Relaxed structures from a DFT study of interstitial F at the basal ⟨a⟩ edge dislocation in Co (P63/mmc)

They can include metastable forms and reference structures, such as a clean host or a free molecule. Learned potentials proposed many of the starting structures, and made any amorphous part.

The defect in the dipole's cell (Co744F, net moment 1235 μB), relaxed in RPBE with the first 500 atoms held:
745
Lattice="39.1538 0 0 0.0682 24.4975 2.1788 0 0 8.7151" pbc="T T T"
Co 9.427 5.296 0.511
Co 12.111 5.293 0.528
Co 4.012 5.225 0.642
Co 6.728 5.303 0.561
Co 14.832 5.261 0.603
Co 19.924 0.987 0.742
Co 1.569 1.085 0.725
Co 17.309 1.12 0.718
Co 4.181 1.202 0.7
Co 14.694 1.227 0.691
Co 6.795 1.272 0.68
Co 9.428 1.291 0.673
Co 12.07 1.279 0.676
Co 25.227 4.828 0.71
Co 27.77 4.785 0.712
Co 22.678 4.904 0.705
Co 35.397 4.888 0.71
Co 20.113 5.01 0.694
Co 37.952 4.985 0.704
Co 1.378 5.101 0.686
Co 17.511 5.135 0.667
Co 22.529 0.862 0.76
Co 5.88 9.446 0.857
Co 10.704 9.447 0.927
Co 8.297 9.457 0.914
Co 13.114 9.45 0.887
Co 8.098 3.301 1.234
Co 10.758 3.294 1.22
Co 2.815 3.167 1.345
Co 16.056 3.208 1.316
Co 5.452 3.277 1.287
Co 13.414 3.287 1.257
Co 23.881 2.838 1.432
Co 21.295 2.939 1.408
Co 0.197 3.033 1.391
Co 18.688 3.068 1.37
Co 26.546 6.84 1.409
Co 29.05 6.818 1.407
Co 31.555 6.834 1.409
Co 24.046 6.899 1.417
Co 34.058 6.886 1.416
Co 21.556 6.989 1.432
Co 36.555 6.968 1.428
Co 39.034 7.077 1.449
Co 26.615 10.937 1.364
Co 24.162 10.996 1.392
Co 21.711 11.099 1.433
Co 21.816 15.221 1.413
Co 19.091 7.109 1.463
Co 2.326 7.209 1.496
Co 16.668 7.256 1.538
Co 19.27 11.233 1.478
Co 38.873 11.199 1.466
Co 2.159 11.333 1.507
Co 16.831 11.371 1.524
Co 19.377 15.364 1.459
Co 2.073 15.455 1.482
Co 4.541 15.55 1.504
Co 16.923 15.485 1.489
Co 7.018 15.61 1.521
Co 9.498 15.634 1.53
Co 11.977 15.621 1.527
Co 14.454 15.571 1.511
Co 4.726 7.351 1.606
Co 4.603 11.448 1.552
Co 7.053 11.51 1.598
Co 9.497 11.519 1.625
Co 11.937 11.513 1.614
Co 14.385 11.471 1.573
Co 7.105 7.394 1.748
Co 14.284 7.38 1.679
Co 9.499 7.357 1.81
Co 11.901 7.366 1.789
Co 8.084 5.301 2.708
Co 10.768 5.293 2.689
Co 13.466 5.29 2.739
Co 2.685 5.163 2.847
Co 16.184 5.202 2.819
Co 5.364 5.279 2.782
Co 24.104 8.946 2.848
Co 26.58 8.887 2.831
Co 29.059 8.865 2.824
Co 31.539 8.88 2.83
Co 34.017 8.931 2.846
Co 24.179 13.047 2.793
Co 21.736 13.16 2.842
Co 21.909 17.282 2.842
Co 21.228 0.921 2.93
Co 2.875 1.147 2.892
Co 18.617 1.054 2.909
Co 5.487 1.244 2.867
Co 16.001 1.18 2.883
Co 8.109 1.286 2.854
Co 10.75 1.288 2.852
Co 13.384 1.26 2.861
Co 26.499 4.802 2.89
Co 23.953 4.862 2.887
Co 36.673 4.933 2.886
Co 0.084 5.042 2.875
Co 21.398 4.954 2.88
Co 18.818 5.07 2.862
Co 21.639 9.041 2.872
Co 36.488 9.019 2.867
Co 38.945 9.135 2.894
Co 19.189 9.169 2.905
Co 2.234 9.27 2.934
Co 19.297 13.301 2.887
Co 2.138 13.397 2.919
Co 16.854 13.429 2.932
Co 19.474 17.422 2.902
Co 17 17.535 2.927
Co 4.494 17.596 2.936
Co 14.507 17.618 2.94
Co 6.996 17.656 2.944
Co 9.501 17.681 2.947
Co 12.005 17.668 2.946
Co 17.234 21.588 2.938
Co 4.356 21.657 2.92
Co 6.929 21.723 2.91
Co 12.077 21.736 2.91
Co 14.652 21.68 2.919
Co 9.502 21.751 2.907
Co 16.754 9.315 2.956
Co 4.665 9.403 2.997
Co 14.325 9.43 3.032
Co 4.591 13.5 2.958
Co 14.402 13.522 2.971
Co 7.047 13.562 2.987
Co 9.499 13.581 2.998
Co 11.949 13.57 2.994
Co 19.834 21.465 2.972
Co 9.501 9.449 3.107
Co 7.091 9.462 3.068
Co 11.908 9.45 3.091
Co 6.774 3.299 3.437
Co 9.428 3.297 3.399
Co 12.088 3.293 3.412
Co 1.503 3.099 3.549
Co 17.375 3.14 3.523
Co 4.133 3.23 3.496
Co 14.736 3.26 3.465
Co 25.169 2.801 3.617
Co 22.59 2.884 3.6
Co 19.995 3.001 3.57
Co 27.798 6.824 3.586
Co 30.302 6.821 3.586
Co 22.799 6.94 3.602
Co 25.295 6.865 3.591
Co 32.807 6.855 3.591
Co 35.308 6.923 3.6
Co 20.319 7.046 3.622
Co 37.798 7.02 3.615
Co 1.109 7.141 3.646
Co 22.936 11.042 3.591
Co 25.389 10.961 3.555
Co 37.65 11.134 3.625
Co 20.49 11.164 3.634
Co 23.031 15.149 3.56
Co 20.598 15.294 3.617
Co 3.142 19.59 3.646
Co 15.861 19.616 3.647
Co 5.689 19.667 3.643
Co 8.231 19.712 3.642
Co 10.772 19.718 3.642
Co 13.314 19.685 3.644
Co 21.213 23.411 3.63
Co 18.601 23.545 3.607
Co 3.012 23.633 3.595
Co 5.606 23.722 3.579
Co 13.402 23.739 3.573
Co 15.998 23.662 3.589
Co 8.2 23.768 3.565
Co 10.802 23.773 3.561
Co 17.873 7.18 3.671
Co 3.531 7.281 3.721
Co 0.939 11.266 3.665
Co 18.051 11.304 3.68
Co 3.38 11.396 3.708
Co 15.61 11.429 3.727
Co 18.152 15.428 3.654
Co 3.305 15.506 3.672
Co 15.69 15.533 3.68
Co 5.779 15.585 3.692
Co 8.258 15.627 3.706
Co 10.738 15.632 3.709
Co 13.216 15.601 3.699
Co 21.01 19.397 3.677
Co 18.421 19.517 3.656
Co 15.473 7.331 3.782
Co 5.828 11.487 3.755
Co 8.277 11.519 3.794
Co 10.717 11.517 3.803
Co 13.16 11.499 3.775
Co 5.916 7.396 3.861
Co 13.095 7.382 3.925
Co 8.299 7.373 3.97
Co 10.701 7.354 3.988
Co 6.728 5.302 4.919
Co 9.427 5.296 4.868
Co 12.111 5.294 4.886
Co 14.694 1.227 5.049
Co 6.795 1.272 5.037
Co 9.428 1.291 5.031
Co 12.07 1.279 5.034
Co 1.378 5.101 5.043
Co 17.511 5.135 5.024
Co 4.011 5.226 4.999
Co 14.831 5.261 4.96
Co 25.342 8.911 5.017
Co 27.82 8.871 5.004
Co 30.299 8.868 5.004
Co 32.779 8.901 5.016
Co 22.87 8.989 5.038
Co 35.254 8.971 5.035
Co 22.956 13.097 4.997
Co 20.517 13.23 5.044
Co 22.529 0.862 5.118
Co 19.924 0.987 5.099
Co 1.569 1.085 5.083
Co 17.309 1.12 5.075
Co 4.181 1.202 5.058
Co 25.227 4.828 5.067
Co 27.77 4.785 5.07
Co 22.678 4.904 5.063
Co 35.397 4.888 5.068
Co 20.113 5.01 5.052
Co 37.952 4.985 5.061
Co 20.412 9.102 5.065
Co 37.719 9.074 5.058
Co 1.014 9.201 5.09
Co 17.97 9.241 5.106
Co 3.45 9.34 5.14
Co 0.915 13.334 5.078
Co 18.077 13.368 5.088
Co 3.363 13.453 5.117
Co 15.628 13.481 5.131
Co 20.697 17.355 5.057
Co 18.241 17.482 5.096
Co 3.245 17.555 5.109
Co 5.744 17.63 5.119
Co 13.257 17.647 5.123
Co 15.755 17.58 5.113
Co 8.248 17.673 5.125
Co 10.753 17.679 5.126
Co 18.531 21.53 5.132
Co 3.067 21.612 5.108
Co 15.941 21.639 5.106
Co 5.642 21.695 5.093
Co 8.215 21.742 5.087
Co 10.789 21.749 5.087
Co 13.364 21.713 5.092
Co 5.88 9.446 5.214
Co 15.539 9.382 5.171
Co 13.114 9.45 5.245
Co 5.819 13.536 5.153
Co 8.274 13.576 5.174
Co 10.724 13.579 5.176
Co 13.175 13.552 5.164
Co 21.144 21.395 5.174
Co 10.704 9.447 5.285
Co 8.297 9.457 5.272
Co 5.452 3.278 5.645
Co 8.099 3.301 5.591
Co 10.759 3.294 5.577
Co 13.414 3.287 5.615
Co 0.197 3.033 5.748
Co 18.688 3.068 5.727
Co 2.815 3.167 5.703
Co 16.056 3.208 5.674
Co 26.615 10.937 5.722
Co 24.162 10.996 5.749
Co 6.902 23.75 5.75
Co 9.5 23.775 5.739
Co 12.103 23.761 5.744
Co 23.881 2.838 5.789
Co 21.295 2.939 5.766
Co 26.546 6.84 5.767
Co 29.05 6.818 5.765
Co 31.555 6.834 5.767
Co 24.046 6.899 5.774
Co 34.058 6.886 5.774
Co 21.556 6.989 5.789
Co 36.555 6.968 5.786
Co 19.091 7.109 5.82
Co 39.034 7.077 5.806
Co 21.711 11.099 5.791
Co 19.27 11.233 5.835
Co 38.873 11.199 5.823
Co 21.816 15.221 5.771
Co 19.377 15.364 5.816
Co 2.073 15.455 5.839
Co 16.923 15.485 5.847
Co 19.71 19.459 5.843
Co 4.416 19.633 5.823
Co 17.138 19.57 5.829
Co 6.96 19.694 5.821
Co 9.501 19.72 5.82
Co 12.043 19.706 5.822
Co 14.587 19.655 5.824
Co 22.522 23.348 5.822
Co 19.906 23.478 5.797
Co 17.298 23.608 5.777
Co 4.309 23.683 5.766
Co 14.7 23.706 5.76
Co 2.326 7.209 5.854
Co 16.668 7.256 5.895
Co 2.159 11.333 5.865
Co 4.603 11.448 5.91
Co 16.831 11.371 5.882
Co 14.385 11.471 5.93
Co 4.541 15.55 5.861
Co 7.018 15.61 5.879
Co 9.498 15.634 5.888
Co 11.977 15.621 5.884
Co 14.454 15.571 5.869
Co 4.726 7.352 5.964
Co 14.284 7.38 6.036
Co 7.053 11.51 5.956
Co 9.497 11.519 5.982
Co 11.937 11.513 5.972
Co 7.105 7.393 6.106
Co 11.901 7.366 6.147
Co 9.498 7.357 6.167
Co 10.768 5.293 7.047
Co 5.364 5.28 7.14
Co 8.084 5.301 7.065
Co 13.467 5.29 7.097
Co 2.875 1.147 7.249
Co 5.487 1.244 7.225
Co 16.001 1.18 7.24
Co 8.109 1.286 7.211
Co 10.75 1.288 7.21
Co 13.385 1.26 7.218
Co 26.499 4.802 7.247
Co 23.953 4.862 7.244
Co 36.673 4.933 7.244
Co 0.084 5.042 7.233
Co 21.398 4.954 7.237
Co 18.818 5.07 7.22
Co 2.685 5.163 7.205
Co 16.184 5.202 7.176
Co 24.104 8.946 7.205
Co 26.58 8.887 7.188
Co 29.059 8.865 7.181
Co 31.539 8.88 7.188
Co 34.017 8.931 7.204
Co 21.639 9.041 7.229
Co 36.488 9.019 7.225
Co 24.179 13.047 7.151
Co 21.736 13.16 7.199
Co 19.297 13.3 7.245
Co 21.909 17.282 7.2
Co 21.228 0.921 7.288
Co 18.617 1.054 7.266
Co 38.945 9.135 7.252
Co 19.189 9.169 7.262
Co 2.234 9.27 7.291
Co 16.754 9.314 7.314
Co 2.138 13.397 7.276
Co 16.854 13.429 7.289
Co 4.591 13.5 7.315
Co 14.402 13.522 7.328
Co 7.047 13.562 7.345
Co 19.474 17.422 7.259
Co 17.001 17.535 7.285
Co 4.494 17.596 7.293
Co 14.507 17.618 7.297
Co 6.996 17.656 7.302
Co 9.501 17.681 7.305
Co 12.005 17.668 7.304
Co 19.834 21.465 7.33
Co 17.234 21.588 7.296
Co 4.356 21.658 7.278
Co 6.929 21.723 7.268
Co 12.077 21.736 7.267
Co 14.652 21.68 7.276
Co 9.502 21.751 7.265
Co 4.665 9.403 7.354
Co 14.325 9.43 7.389
Co 7.091 9.461 7.426
Co 11.908 9.45 7.449
Co 9.499 13.581 7.356
Co 11.949 13.57 7.351
Co 9.501 9.449 7.464
Co 6.773 3.299 7.794
Co 9.428 3.296 7.756
Co 12.088 3.293 7.769
Co 14.736 3.26 7.823
Co 19.995 3.001 7.927
Co 1.503 3.099 7.906
Co 17.375 3.14 7.881
Co 4.133 3.23 7.853
Co 27.798 6.824 7.944
Co 30.302 6.821 7.944
Co 25.295 6.865 7.948
Co 32.807 6.855 7.948
Co 22.936 11.042 7.948
Co 25.389 10.961 7.912
Co 23.031 15.149 7.917
Co 5.605 23.722 7.937
Co 13.402 23.739 7.93
Co 15.998 23.662 7.947
Co 8.2 23.768 7.922
Co 10.802 23.773 7.919
Co 25.169 2.801 7.975
Co 22.59 2.884 7.958
Co 22.799 6.94 7.959
Co 35.308 6.923 7.958
Co 20.319 7.046 7.98
Co 37.798 7.02 7.973
Co 1.109 7.141 8.003
Co 17.873 7.18 8.028
Co 37.65 11.134 7.982
Co 20.49 11.164 7.992
Co 0.939 11.266 8.022
Co 18.051 11.304 8.037
Co 20.598 15.294 7.975
Co 18.152 15.428 8.011
Co 3.305 15.506 8.03
Co 15.69 15.532 8.037
Co 5.779 15.585 8.049
Co 21.01 19.397 8.035
Co 18.421 19.517 8.013
Co 3.142 19.59 8.003
Co 15.861 19.616 8.005
Co 5.689 19.667 8
Co 8.231 19.712 7.999
Co 10.772 19.718 8
Co 13.314 19.685 8.001
Co 21.214 23.411 7.987
Co 18.601 23.545 7.965
Co 3.012 23.633 7.953
Co 3.531 7.281 8.078
Co 15.473 7.33 8.139
Co 3.38 11.396 8.066
Co 15.61 11.429 8.085
Co 5.828 11.487 8.112
Co 13.16 11.5 8.132
Co 8.258 15.627 8.063
Co 10.738 15.632 8.067
Co 13.216 15.601 8.056
Co 5.916 7.397 8.218
Co 8.276 11.519 8.152
Co 10.717 11.517 8.16
Co 8.298 7.372 8.327
Co 10.701 7.354 8.346
Co 13.095 7.382 8.282
Co 25.342 8.911 9.374
Co 27.82 8.871 9.362
Co 30.299 8.868 9.361
Co 32.779 8.901 9.373
Co 22.87 8.989 9.395
Co 35.254 8.971 9.392
Co 20.412 9.102 9.423
Co 37.719 9.074 9.416
Co 1.014 9.201 9.448
Co 22.956 13.097 9.354
Co 20.517 13.23 9.401
Co 0.915 13.334 9.435
Co 18.077 13.368 9.446
Co 20.697 17.355 9.415
Co 5.642 21.695 9.45
Co 8.215 21.742 9.444
Co 10.789 21.749 9.444
Co 13.364 21.713 9.449
Co 17.97 9.241 9.464
Co 3.45 9.34 9.498
Co 15.539 9.382 9.529
Co 3.363 13.453 9.475
Co 5.819 13.536 9.511
Co 15.628 13.481 9.489
Co 8.274 13.576 9.531
Co 10.724 13.579 9.534
Co 13.175 13.551 9.521
Co 18.241 17.482 9.453
Co 3.245 17.555 9.466
Co 5.744 17.63 9.477
Co 13.257 17.647 9.48
Co 15.755 17.58 9.471
Co 8.248 17.673 9.482
Co 10.753 17.679 9.484
Co 21.144 21.395 9.532
Co 18.531 21.53 9.49
Co 3.066 21.612 9.465
Co 15.941 21.639 9.463
Co 17.298 23.608 10.134
Co 4.309 23.683 10.124
Co 6.902 23.75 10.108
Co 14.7 23.706 10.117
Co 9.5 23.776 10.097
Co 12.103 23.761 10.102
Co 19.71 19.459 10.2
Co 4.416 19.632 10.18
Co 17.138 19.57 10.187
Co 6.96 19.694 10.178
Co 9.501 19.72 10.178
Co 12.043 19.706 10.179
Co 14.587 19.655 10.181
Co 22.522 23.348 10.18
Co 19.906 23.478 10.154
Co 38.125 0.969 0.737
Co 30.312 4.778 0.709
Co 32.851 4.815 0.708
Co 27.711 0.742 0.784
Co 30.326 0.711 0.785
Co 32.925 0.747 0.768
Co 25.12 0.781 0.774
Co 35.527 0.858 0.751
Co 29.033 2.743 1.441
Co 26.455 2.779 1.442
Co 31.605 2.753 1.438
Co 34.176 2.82 1.429
Co 36.758 2.921 1.414
Co 29.064 10.908 1.361
Co 31.518 10.921 1.367
Co 33.976 10.977 1.393
Co 36.427 11.078 1.429
Co 24.241 15.09 1.355
Co 33.904 15.081 1.352
Co 36.333 15.204 1.411
Co 38.773 15.332 1.45
F 31.892 19.846 2.262
Co 31.426 16.996 2.635
Co 26.662 17.093 2.629
Co 29.043 17.095 2.599
Co 29.066 12.959 2.74
Co 24.298 17.14 2.743
Co 33.822 17.112 2.745
Co 26.624 12.98 2.758
Co 31.51 12.958 2.762
Co 33.967 13.022 2.797
Co 36.407 13.142 2.839
Co 36.237 17.266 2.838
Co 31.626 0.715 2.95
Co 23.824 0.817 2.946
Co 34.225 0.803 2.94
Co 36.826 0.908 2.922
Co 0.272 1.029 2.909
Co 29.041 4.776 2.889
Co 31.581 4.793 2.886
Co 34.123 4.849 2.887
Co 38.847 13.269 2.879
Co 38.685 17.392 2.886
Co 2.005 17.502 2.917
Co 38.379 21.447 2.935
Co 1.793 21.564 2.926
Co 29.018 0.725 2.971
Co 26.417 0.752 2.96
Co 22.447 21.33 3.014
Co 35.795 21.316 2.962
Co 25.065 21.224 3.063
Co 27.678 21.194 3.108
Co 33.295 21.257 3.1
Co 30.204 21.246 3.195
Co 27.839 10.915 3.541
Co 30.29 10.908 3.542
Co 25.451 15.045 3.506
Co 27.861 15.015 3.465
Co 30.265 15.005 3.466
Co 32.69 15 3.5
Co 30.322 2.745 3.618
Co 27.744 2.756 3.621
Co 32.888 2.784 3.612
Co 35.465 2.868 3.601
Co 38.053 2.977 3.582
Co 32.748 10.943 3.557
Co 35.203 11.022 3.59
Co 35.117 15.134 3.567
Co 37.55 15.272 3.61
Co 0.843 15.394 3.645
Co 37.225 19.372 3.64
Co 0.617 19.487 3.641
Co 31.729 23.159 3.639
Co 34.387 23.287 3.64
Co 36.986 23.4 3.617
Co 0.425 23.52 3.608
Co 34.664 19.219 3.671
Co 23.623 19.268 3.729
Co 26.42 23.235 3.676
Co 29.036 23.228 3.678
Co 23.818 23.3 3.658
Co 26.298 19.191 3.821
Co 28.92 19.165 3.904
Co 31.546 19.033 4.098
Co 32.651 17.029 4.843
Co 27.845 17.094 4.78
Co 30.232 17.08 4.784
Co 27.847 12.966 4.926
Co 30.287 12.951 4.929
Co 25.476 17.095 4.861
Co 25.401 13.005 4.955
Co 32.739 12.982 4.961
Co 35.186 13.077 4.998
Co 37.627 13.203 5.037
Co 23.105 17.206 4.98
Co 35.028 17.189 4.988
Co 37.458 17.329 5.045
Co 27.716 0.731 5.145
Co 30.321 0.719 5.136
Co 25.12 0.78 5.131
Co 32.929 0.762 5.118
Co 35.528 0.851 5.108
Co 38.126 0.969 5.093
Co 30.311 4.779 5.066
Co 32.851 4.816 5.065
Co 0.764 17.449 5.082
Co 37.082 21.387 5.127
Co 0.508 21.507 5.108
Co 34.465 21.238 5.205
Co 23.758 21.267 5.216
Co 26.379 21.203 5.272
Co 29.014 21.189 5.325
Co 31.739 21.184 5.301
Co 29.064 15.017 5.642
Co 29.064 10.908 5.72
Co 31.519 10.921 5.727
Co 26.656 15.022 5.662
Co 31.476 15.001 5.653
Co 24.238 15.087 5.714
Co 33.904 15.064 5.719
Co 29.033 2.744 5.8
Co 26.456 2.776 5.798
Co 31.605 2.757 5.798
Co 34.176 2.822 5.787
Co 36.757 2.92 5.771
Co 33.976 10.976 5.752
Co 36.428 11.076 5.787
Co 36.334 15.2 5.768
Co 38.772 15.332 5.808
Co 35.939 19.312 5.808
Co 38.498 19.43 5.815
Co 1.883 19.539 5.821
Co 30.396 23.191 5.829
Co 33.053 23.225 5.809
Co 25.121 23.26 5.847
Co 35.679 23.34 5.801
Co 38.282 23.461 5.79
Co 1.72 23.581 5.779
Co 33.228 19.196 5.867
Co 22.306 19.332 5.876
Co 27.736 23.217 5.856
Co 24.964 19.216 5.951
Co 27.633 19.185 6.032
Co 30.287 19.176 6.089
Co 29.046 17.125 6.944
Co 26.666 17.091 6.986
Co 31.439 17.074 6.957
Co 26.627 12.981 7.119
Co 29.067 12.963 7.103
Co 31.511 12.967 7.121
Co 24.297 17.137 7.103
Co 33.818 17.137 7.106
Co 29.042 4.776 7.247
Co 31.581 4.791 7.245
Co 34.122 4.847 7.245
Co 33.964 13.026 7.159
Co 36.406 13.139 7.197
Co 38.847 13.268 7.236
Co 36.238 17.265 7.195
Co 38.684 17.391 7.245
Co 29.02 0.715 7.321
Co 31.626 0.721 7.308
Co 23.823 0.819 7.303
Co 26.415 0.754 7.315
Co 34.229 0.797 7.29
Co 36.828 0.912 7.279
Co 0.273 1.03 7.267
Co 2.004 17.502 7.274
Co 35.794 21.332 7.323
Co 38.378 21.45 7.291
Co 1.793 21.564 7.283
Co 25.067 21.225 7.423
Co 33.13 21.19 7.385
Co 22.447 21.331 7.371
Co 27.694 21.202 7.475
Co 30.378 21.185 7.465
Co 27.863 15.033 7.824
Co 30.27 15.022 7.816
Co 38.053 2.978 7.941
Co 27.839 10.916 7.899
Co 30.291 10.909 7.898
Co 32.746 10.944 7.915
Co 35.203 11.023 7.948
Co 25.45 15.046 7.865
Co 32.688 15.025 7.856
Co 35.115 15.139 7.919
Co 34.65 19.263 7.949
Co 30.32 2.74 7.978
Co 27.745 2.756 7.977
Co 32.89 2.778 7.973
Co 35.466 2.868 7.958
Co 37.549 15.268 7.968
Co 0.843 15.393 8.003
Co 37.228 19.372 7.987
Co 0.616 19.487 7.994
Co 26.427 23.234 8.031
Co 29.072 23.203 8.018
Co 31.735 23.224 7.977
Co 23.82 23.3 8.014
Co 34.369 23.284 7.975
Co 36.984 23.404 7.975
Co 0.424 23.522 7.964
Co 31.854 19.156 8.068
Co 23.626 19.269 8.084
Co 26.314 19.194 8.169
Co 28.987 19.211 8.21
Co 27.871 17.125 9.132
Co 30.278 17.11 9.113
Co 25.492 17.103 9.216
Co 32.625 17.068 9.221
Co 25.402 13.007 9.313
Co 27.847 12.972 9.284
Co 30.286 12.956 9.283
Co 32.741 12.988 9.316
Co 23.11 17.206 9.337
Co 35.038 17.2 9.327
Co 35.188 13.082 9.355
Co 37.628 13.203 9.395
Co 37.462 17.33 9.404
Co 0.768 17.448 9.439
Co 31.763 21.289 9.434
Co 34.505 21.302 9.501
Co 37.093 21.396 9.479
Co 0.512 21.509 9.464
Co 26.373 21.214 9.622
Co 29.006 21.226 9.644
Co 23.755 21.271 9.572
Co 26.662 15.034 10.016
Co 29.071 15.031 9.988
Co 31.477 14.992 10.007
Co 33.599 19.133 10.068
Co 38.286 23.464 10.15
Co 1.721 23.582 10.137
Co 22.306 19.332 10.233
Co 35.996 19.32 10.175
Co 38.516 19.433 10.173
Co 1.886 19.539 10.179
Co 27.735 23.223 10.211
Co 30.392 23.188 10.201
Co 33.072 23.228 10.173
Co 25.119 23.264 10.205
Co 35.688 23.347 10.163
Co 24.946 19.221 10.299
Co 30.034 19.11 10.372
Co 27.592 19.203 10.383
